Relaxed structures: amorphous Ge27Te51Se22

A learned potential made each cell by melting and quenching, and DFT then relaxed it at 0 K.

A cell of the glass, with its volume free (27 Ge, 22 Se and 51 Te atoms), relaxed in r2SCAN+rVV10:
100
Lattice="14.9277 0 0 0 14.9277 0 0 0 14.9277" pbc="T T T"
Te 8.96 0.95 0.088
Te 1.912 0.474 0.249
Ge 3.937 4.115 0.394
Ge 11.633 11.824 0.55
Ge 6.409 0.584 0.673
Se 1.578 4.578 0.664
Se 12.361 9.53 0.804
Se 4.96 6.244 0.931
Te 13.057 2.436 1.046
Te 2.348 8.67 1.095
Te 13.397 13.565 1.423
Te 1.059 11.134 1.499
Ge 10.442 5.907 1.705
Te 8.321 4.344 1.751
Se 9.018 7.839 1.83
Te 5.068 2.404 2.028
Te 4.111 12.724 2.115
Te 9.563 11.798 2.161
Ge 10.602 9.457 2.393
Se 6.447 13.901 2.449
Te 1.433 7.24 3.302
Te 4.506 10.221 3.339
Se 10.395 0.583 3.354
Te 13.625 3.467 3.556
Te 12.202 5.977 3.645
Ge 12.317 14.16 3.738
Te 2.457 3.284 4.455
Te 5.274 5.244 4.531
Se 11.658 8.863 4.478
Te 2.729 0.577 4.928
Te 8.25 3.299 4.868
Te 7.408 6.979 4.996
Te 3.53 7.565 5.045
Te 1.265 12.061 5.08
Te 14.053 0.575 5.169
Te 8.169 11.14 5.157
Se 11.989 12.285 5.16
Te 5.353 0.168 5.547
Ge 9.67 1.249 5.541
Te 5.566 10.804 5.883
Te 9.743 9.078 6.232
Ge 1.895 9.748 6.245
Ge 14.04 12.981 6.228
Se 8.587 14.165 6.247
Te 14.149 5.011 6.309
Ge 1.555 4.084 6.808
Se 14.641 8.849 6.816
Te 11.544 1.86 7.186
Ge 7.974 5.992 7.335
Te 7.005 3.528 7.486
Te 10.588 5.658 7.501
Se 1.706 2.145 8.196
Te 5.158 0.102 8.365
Te 2.639 5.943 8.365
Te 2.629 10.91 8.541
Ge 7.624 14.23 8.45
Ge 0.521 7.495 8.566
Ge 9.661 2.996 8.804
Te 13.811 12.174 8.829
Te 6.856 7.688 8.959
Te 10.721 12.294 9.021
Se 7.87 11.971 9.113
Te 14.649 14.827 9.292
Te 13.459 3.898 9.402
Te 11.394 7.679 9.446
Ge 11.336 0.087 9.935
Ge 13.636 6.494 9.922
Se 8.788 0.692 9.998
Ge 2.842 3.211 10.123
Se 6.375 3.825 10.313
Te 1.806 8.987 10.332
Ge 6.352 6.051 10.873
Te 11.235 3.335 11.103
Te 5.494 11.353 11.05
Se 2.708 0.714 11.178
Ge 0.635 4.102 11.217
Te 13.14 9.717 11.231
Ge 10.939 10.988 11.355
Se 9.187 9.413 11.661
Se 4.394 7.023 11.924
Ge 0.345 14.835 12.035
Te 1.625 12.171 12.114
Te 14.802 6.45 12.265
Se 14.429 2.482 12.646
Ge 7.546 10.856 12.568
Te 11.907 14.747 12.666
Te 8.299 2.432 12.822
Se 7.869 6.471 12.862
Se 4.272 3.486 13.077
Ge 10.795 12.541 13.229
Ge 3.608 1.188 13.33
Te 3.929 10.953 13.44
Se 8.421 12.887 13.423
Se 5.477 14.681 13.562
Ge 5.745 7.254 13.851
Te 14.818 10.931 13.865
Ge 8.894 4.589 14.148
Te 11.292 5.554 14.145
Te 6.404 9.676 14.703
Ge 0.44 2.605 14.888

A cell of the glass, with its volume free (27 Ge, 22 Se and 51 Te atoms), relaxed in r2SCAN+rVV10:
100
Lattice="15.0131 0 0 0 15.0131 0 0 0 15.0131" pbc="T T T"
Ge 3.864 3.251 0.091
Ge 10.936 7.075 0.213
Ge 12.118 12.069 0.402
Se 4.28 0.466 0.615
Ge 3.591 7.378 0.594
Te 9.7 1.178 0.998
Te 9.244 5.29 1.003
Se 9.882 9.048 0.997
Se 5.878 7.081 1.173
Te 13.267 7.097 1.395
Te 12.382 0.751 1.455
Te 1.064 3.826 1.598
Te 5.106 10.435 2.02
Te 0.702 1.101 2.139
Se 1.998 7.526 2.393
Te 0.975 10.798 2.522
Se 3.393 4.011 2.722
Ge 12.405 12.356 2.897
Te 12.688 4.93 3.047
Te 14.879 13.194 3.383
Te 7.156 10.751 3.816
Ge 3.283 11.06 3.765
Se 10.79 13.86 3.856
Ge 2.737 5.932 4.042
Te 7.256 3.806 4.206
Te 8.251 8.22 4.169
Te 6.366 1.179 4.347
Se 11.944 10.527 4.392
Te 3.72 13.467 4.641
Se 4.667 6.813 5.038
Te 11.877 6.368 5.212
Te 10.803 2.061 5.383
Te 0.873 4.752 5.467
Ge 10.852 12.245 5.634
Te 13.92 1.675 5.801
Se 0.349 8.639 5.85
Se 3.614 9.857 5.823
Ge 5.626 4.824 5.997
Ge 14.286 6.611 6.314
Te 3.856 2.892 6.611
Te 1.438 0.564 6.714
Te 8.569 7.83 6.833
Ge 3.212 11.987 6.793
Te 8.653 11.716 6.949
Te 6.218 0.637 7.021
Te 10.228 4.121 7.143
Te 0.629 12.406 7.247
Te 12.485 13.381 7.364
Ge 12.048 1.089 7.648
Ge 14.685 9.978 7.716
Te 8.673 14.403 7.765
Te 6.716 6.05 8.052
Te 12.149 9.682 8.282
Se 13.805 6.292 8.64
Te 5.178 9.35 8.885
Te 4.735 12.083 8.937
Te 8.652 2.662 8.962
Te 3.163 6.353 9.03
Ge 3.341 3.77 9.059
Ge 1.06 0.741 9.273
Ge 11.504 12.026 9.537
Te 0.913 3.289 9.709
Te 1.107 9.482 9.85
Ge 0.737 6.912 9.896
Te 7.679 9.485 10.109
Te 12.451 3.708 10.215
Se 2.941 14.625 10.196
Te 13.827 0.11 10.494
Se 4.93 3.002 10.704
Te 7.754 14.44 10.844
Ge 10.337 2.357 10.931
Te 13.834 12.414 10.993
Te 10.398 14.788 11.461
Ge 3.699 1.251 11.763
Te 3.844 8.961 11.969
Se 10.237 10.305 12.001
Ge 12.518 9.224 12.07
Ge 6.436 8.856 12.327
Ge 12.867 5.04 12.444
Te 0.112 6.363 12.421
Se 7.157 6.577 12.493
Se 9.177 3.607 12.587
Te 10.993 6.941 12.576
Te 1.704 2.258 13.14
Te 4.084 12.465 13.178
Ge 4.98 14.861 13.41
Se 7.3 14.897 13.472
Te 1.418 13.077 13.82
Se 3.478 5.676 13.893
Se 6.891 10.494 14.005
Ge 9.258 10.409 14.16
Ge 5.893 5.655 14.267
Te 13.18 14.193 14.264
Te 12.931 3.328 14.455
Se 6.307 3.366 14.518
Se 3.014 9.363 14.452
Te 13.466 10.006 14.539
Ge 10.297 3.316 14.661
Ge 1.952 0.335 14.96
Se 9.802 12.537 15.002

A cell of the glass, with its volume free (27 Ge, 22 Se and 51 Te atoms), relaxed in r2SCAN+rVV10:
100
Lattice="15.0072 0 0 0 15.0072 0 0 0 15.0072" pbc="T T T"
Se 13.859 5.044 0.087
Te 5.148 8.014 0.215
Se 6.042 2.666 0.276
Ge 7.392 4.618 0.306
Te 7.531 9.783 0.409
Te 0.923 0.369 0.688
Ge 13.969 7.338 0.695
Te 9.951 4.062 0.836
Ge 11.389 14.51 0.806
Te 1.583 11.763 0.884
Te 2.869 4.254 0.969
Te 11.709 10.349 0.976
Se 1.098 7.96 1.412
Te 8.858 14.901 1.453
Ge 0.391 4.313 1.767
Te 6.287 6.235 2.078
Ge 9.594 6.902 2.149
Te 5.25 14.846 2.118
Te 14.481 1.987 2.421
Se 5.468 12.347 2.415
Ge 9.261 2.171 2.585
Te 12.304 7.875 2.628
Te 14.606 11.674 2.836
Ge 3.22 11.664 2.945
Te 12.887 13.919 3.014
Te 10.255 11.303 3.14
Te 8.294 9.31 3.174
Te 4.285 9.345 3.783
Te 7.224 3.06 3.904
Ge 2.106 7.326 4.043
Se 2.451 1.99 4.218
Te 14.884 5.296 4.166
Te 11.259 1.844 4.306
Ge 6.11 0.776 4.422
Te 1.833 12.894 4.801
Te 10.675 5.123 4.853
Se 3.731 5.696 5.238
Ge 2.004 4.116 5.255
Te 9.422 7.508 5.778
Se 0.76 8.591 5.799
Te 7.698 14.254 5.815
Te 4.276 1.702 6.049
Te 6.905 6.314 6.035
Ge 4.356 10.507 6.16
Te 4.332 13.099 6.17
Ge 9.617 0.98 6.259
Se 14.278 14.514 6.262
Se 12.341 11.041 6.4
Ge 10.8 4.135 7.25
Ge 2.372 9.471 7.256
Te 6.613 10.069 7.342
Se 12.838 2.875 7.398
Ge 12.885 13.155 7.375
Se 8.86 2.772 7.621
Te 1.481 3.438 7.697
Se 10.76 14.636 7.997
Te 0.181 5.863 8.234
Se 1.043 11.073 8.47
Te 6.942 6.061 8.744
Ge 12.158 10.403 8.706
Se 10.897 5.935 8.773
Te 3.169 7.57 8.837
Ge 12.135 1.402 9.111
Ge 5.675 8.335 9.059
Te 9.718 9.706 9.207
Te 5.582 2.87 9.299
Te 5.202 0.108 9.471
Se 12.845 12.473 9.667
Te 13.757 8.596 9.795
Se 4.39 11.872 9.867
Se 14.071 0.494 10.114
Ge 12.082 4.692 10.464
Ge 2.184 11.168 10.536
Se 10.927 2.584 10.772
Te 14.732 4.943 10.771
Se 6.566 8.837 11.218
Ge 2.832 0.745 11.39
Ge 4.147 2.973 11.528
Te 3.258 5.413 11.619
Ge 5.64 10.981 11.679
Te 10.311 10.011 11.836
Ge 12.197 8.196 11.884
Se 2.66 9.187 11.853
Ge 6.306 14.755 11.857
Te 1.364 12.993 12.12
Se 7.901 1.442 12.193
Te 7.623 12.536 12.215
Ge 13.613 0.16 12.513
Te 11.324 5.857 12.687
Ge 6.204 3.003 12.915
Se 7.274 5.16 13.011
Te 13.702 12.6 13.131
Te 0.711 1.645 13.277
Te 4.304 14.845 13.492
Te 3.885 10.573 13.641
Te 13.877 9.025 13.695
Te 11.732 1.337 13.934
Te 10.831 12.545 14.23
Te 2.452 6.434 14.316
Te 9.201 7.704 14.554

A cell of the glass, with its volume free (27 Ge, 22 Se and 51 Te atoms), relaxed in r2SCAN+rVV10:
100
Lattice="14.8645 0 0 0 14.8645 0 0 0 14.8645" pbc="T T T"
Te 8.415 8.73 0.011
Ge 9.921 12.046 0.511
Se 10.427 14.393 0.594
Te 0.312 5.195 0.71
Te 2.275 7.136 0.858
Se 9.808 4.796 1.075
Te 4.522 9.849 1.191
Ge 14.27 13.737 1.45
Te 6.147 13.969 1.514
Te 2.024 14.098 1.467
Te 12.794 2.755 1.604
Se 5.814 4.883 2.022
Te 8.603 2.754 2.055
Ge 4.463 2.912 2.217
Te 2.062 10.218 2.419
Te 12.211 7.578 2.507
Te 13.298 11.566 2.596
Ge 3.705 5.931 2.704
Ge 13.689 0.738 2.971
Te 9.651 11.434 3.015
Ge 10.171 6.127 3.099
Ge 10.852 2.529 3.332
Ge 7.395 12.67 3.406
Te 5.362 0.869 3.629
Se 2.734 3.899 3.569
Te 2.497 12.62 3.707
Te 8.033 7.327 3.941
Se 0.727 1.194 4.332
Se 4.394 7.622 4.304
Te 11.524 0.159 4.416
Se 5.923 11.09 4.455
Se 0.748 6.93 4.592
Ge 10.82 4.484 4.837
Te 13.466 12.454 5.245
Te 11.692 8.481 5.343
Te 7.992 14.448 5.256
Se 13.053 4.506 5.671
Te 14.808 10.079 5.68
Ge 4.951 5.114 5.791
Ge 13.631 6.776 5.984
Ge 2.632 7.585 5.954
Ge 7.345 6.128 6.225
Te 8.897 3.962 6.456
Ge 0.017 0.998 6.608
Te 4.676 2.448 6.724
Ge 6.509 11.47 6.735
Te 9.02 12.264 6.698
Te 2.58 10.079 6.784
Te 12.277 1.322 7.057
Se 4.967 13.258 7.232
Te 1.159 13.743 7.516
Se 3.446 6.073 7.565
Te 1.039 2.956 8.044
Te 11.146 9.525 8.002
Te 5.666 9.409 8.076
Ge 13.704 9.469 8.146
Se 14.388 7.166 8.207
Te 7.983 7.834 8.253
Te 8.248 0.653 8.53
Ge 6.133 2.166 8.813
Se 10.435 5.951 8.823
Te 13.354 3.364 9.131
Se 6.791 4.383 9.483
Ge 5.115 13.499 9.59
Ge 1.551 0.17 9.873
Ge 9.088 4.444 10.181
Se 4.784 0.904 10.346
Te 14.583 10.52 10.266
Te 10.219 2.057 10.409
Te 2.882 12.444 10.484
Se 13.953 14.593 10.481
Se 6.915 12.316 10.595
Te 1.74 8.52 10.75
Te 3.645 4.133 10.824
Ge 10.878 6.877 11.01
Ge 8.205 14.291 10.958
Ge 13.875 1.931 11.318
Se 10.488 9.189 11.346
Te 4.552 7.107 11.412
Te 10.574 13.289 11.379
Te 13.22 6.111 11.741
Se 9.17 5.67 12.204
Se 5.283 9.593 12.152
Te 11.712 2.488 12.866
Te 1.52 4.797 12.926
Se 7.345 0.281 13.034
Te 0.984 2.106 13.037
Ge 4.969 3.649 13.045
Te 7.451 2.812 13.091
Te 3.224 12.942 13.202
Te 1.255 9.248 13.349
Ge 11.555 14.687 13.388
Ge 10.774 8.864 13.715
Ge 3.635 10.361 13.654
Te 14.042 13.845 13.695
Te 5.557 6.05 13.841
Te 7.823 11.272 14.021
Te 12.564 6.986 14.402
Se 11.812 10.922 14.437
Te 3.796 1.939 14.732

A cell of the glass, with its volume free (27 Ge, 22 Se and 51 Te atoms), relaxed in r2SCAN+rVV10:
100
Lattice="14.9117 0 0 0 14.9117 0 0 0 14.9117" pbc="T T T"
Te 13.713 12.421 0.03
Te 5.903 8.874 0.301
Te 9.791 10.431 0.398
Se 5.279 4.826 0.462
Ge 4.146 6.938 0.538
Ge 1.277 2.605 0.554
Se 13.488 8.515 0.658
Ge 12.975 1.294 1.133
Se 14.109 3.469 1.214
Te 3.667 12.498 1.422
Te 10.586 2.769 1.681
Ge 10.686 5.434 1.809
Te 8.109 12.958 1.984
Te 3.159 2.525 2.333
Te 1.733 10.983 2.619
Ge 12.418 8.345 2.744
Te 2.831 7.096 2.762
Te 9.872 9.059 2.821
Te 6.387 0.076 2.962
Te 8.456 6.046 3.063
Se 12.566 6.025 3.221
Te 10.259 14.295 3.214
Te 6.189 9.687 3.305
Ge 12.06 12.19 3.443
Te 7.367 3.474 3.545
Ge 4.546 13.289 3.708
Te 1.779 4.161 4.085
Se 13.972 9.578 4.143
Te 11.657 2.401 4.258
Te 5.135 7.316 4.266
Te 13.849 14.073 4.314
Ge 1.079 12.677 4.526
Se 2.705 14.444 4.718
Se 0.436 2.17 5.189
Ge 9.216 2.673 5.178
Te 5.419 11.596 5.507
Se 10.946 11.561 5.616
Te 8.898 0.115 6.038
Ge 12.682 10.104 6.094
Te 8.418 7.869 6.389
Te 2.801 9.32 6.433
Te 0.854 7.402 6.536
Se 12.044 7.88 6.578
Te 5.509 4.942 6.694
Ge 1.255 11.426 6.712
Te 4.831 1.185 6.947
Se 13.555 4.95 6.933
Te 11.449 0.438 7.117
Te 9.794 4.273 7.084
Ge 0.186 3.161 7.288
Ge 4.676 13.488 7.426
Se 6.429 8.902 7.541
Se 14.092 10.997 7.815
Se 2.306 3.881 8.069
Ge 10.312 8.223 8.149
Ge 7.461 4.061 8.208
Te 7.226 1.331 8.376
Te 2.105 13.337 8.447
Ge 5.569 6.84 8.5
Se 14.154 1.441 8.666
Ge 1.659 6.106 8.68
Ge 12.876 5.14 9.212
Te 9.972 10.539 9.25
Te 6.2 13.063 9.588
Te 10.278 1.182 9.854
Ge 12.492 2.724 9.874
Te 7.613 6.061 9.953
Te 3.505 7.32 10.038
Te 5.007 10.597 9.962
Te 11.023 6.708 10.177
Ge 2.787 11.806 10.564
Te 0.001 5.75 10.716
Ge 12.315 11.01 10.718
Se 2.443 1.578 11.047
Te 8.386 8.934 11.22
Se 14.331 14.046 11.188
Te 0.901 10.226 11.416
Se 5.179 4.002 11.579
Te 8.08 1.536 11.954
Se 10.83 12.503 12.1
Ge 5.185 14.531 12.177
Ge 0.542 0.916 12.28
Te 13.605 2.937 12.345
Se 12.418 9.137 12.366
Se 3.109 13.126 12.495
Te 6.124 7.662 12.613
Ge 3.652 2.692 12.864
Ge 12.696 13.668 12.907
Ge 6.459 5.125 13.321
Te 9.035 4.266 13.353
Te 6.899 12.752 13.361
Te 11.697 1.159 13.488
Te 2.744 9.992 13.51
Se 1.864 4.067 13.685
Te 2.165 7.248 13.772
Te 8.497 14.854 14.199
Te 10.624 6.421 14.328
Ge 12.322 10.257 14.439
Se 0.834 0.374 14.588
Te 4.726 1.163 14.604

A cell of the glass, with its volume free (27 Ge, 22 Se and 51 Te atoms), relaxed in r2SCAN+rVV10:
100
Lattice="15.0067 0 0 0 15.0067 0 0 0 15.0067" pbc="T T T"
Te 9.382 9.179 0.038
Se 5.42 2.118 0.193
Te 3.463 8.412 0.198
Te 10.394 1.846 0.315
Ge 4.132 5.87 0.333
Te 1.885 4.633 0.523
Se 0.958 10.938 0.471
Se 8.575 5.256 0.573
Ge 0.812 7.062 1.323
Te 10.281 12.555 1.282
Se 12.775 9.439 1.467
Se 6.772 13.972 1.712
Ge 4.97 0.57 1.944
Te 7.275 9.012 1.898
Te 2.618 14.639 1.932
Ge 12.596 13.573 1.973
Ge 7.301 6.423 2.203
Se 0.078 2.371 2.369
Se 5.14 5.452 2.423
Ge 14.643 10.53 2.363
Te 13.368 6.136 2.49
Ge 2.569 2.271 2.966
Te 11.861 0.789 3.188
Te 3.883 11.502 3.238
Se 8.006 2.297 3.266
Se 14.03 12.522 3.533
Ge 6.13 12.797 3.75
Ge 14.79 4.328 3.771
Te 4.747 8.984 4.047
Ge 5.895 1.438 4.051
Te 0.824 9.14 4.243
Ge 14.393 0.797 4.298
Te 9.799 13.659 4.383
Se 8.017 6.168 4.463
Te 11.08 4.105 4.57
Se 1.901 5.013 4.63
Ge 13.629 7.803 4.632
Te 8.099 11.422 4.728
Ge 7.602 3.864 4.987
Te 11.419 9.008 5.056
Se 2.406 1.275 5.272
Se 5.845 14.481 5.408
Se 5.366 3.204 5.547
Te 13.67 3.081 5.824
Ge 1.462 3.21 6.24
Te 5.426 9.563 6.689
Te 9.499 3.468 6.757
Te 13.917 6.501 6.818
Ge 11.196 6.927 6.871
Te 3.063 12.726 6.898
Ge 10.107 14.289 6.934
Se 14.155 10.813 7.03
Te 13.912 14.601 7.329
Se 11.738 0.887 7.629
Te 5.294 6.305 8.05
Se 10.634 12.198 8.037
Te 3.198 8.391 8.067
Te 8.17 0.573 8.154
Te 1.361 11.023 8.359
Ge 12.974 12.403 8.403
Te 3.153 15.004 8.411
Te 2.192 3.663 8.745
Te 7.55 9.51 9.176
Te 7.175 13.122 9.165
Te 11.413 8.374 9.3
Te 4.881 3.827 9.472
Te 0.783 6.79 9.649
Se 8.573 5.351 9.868
Te 12.359 4.391 9.957
Ge 6.961 7.127 9.995
Ge 5.092 14.333 10.046
Te 14.706 1.396 10.324
Ge 10.672 6.269 10.593
Te 14.289 8.977 10.598
Te 13.569 12.344 10.981
Se 12.474 0.599 11.275
Te 6.049 1.335 11.406
Te 2.816 6.1 11.577
Te 3.738 12.874 11.739
Te 8.192 9.99 11.902
Te 1.579 10.11 11.913
Ge 11.845 2.807 11.976
Te 11.119 11.577 11.964
Te 9.756 13.963 12.244
Te 2.151 0.459 12.479
Te 0.652 3.086 12.461
Ge 6.691 7.177 12.502
Te 9.394 2.659 12.842
Se 10.947 6.49 12.944
Te 5.704 9.473 13.141
Te 5.367 5.004 13.201
Ge 1.855 7.905 13.171
Ge 4.616 0.615 13.527
Ge 8.797 6.958 13.879
Te 13.402 2.975 14.121
Se 14.697 7.385 14.077
Te 5.292 13.117 14.082
Ge 13.995 9.946 14.234
Ge 10.969 14.378 14.52
Se 13.348 13.99 14.739
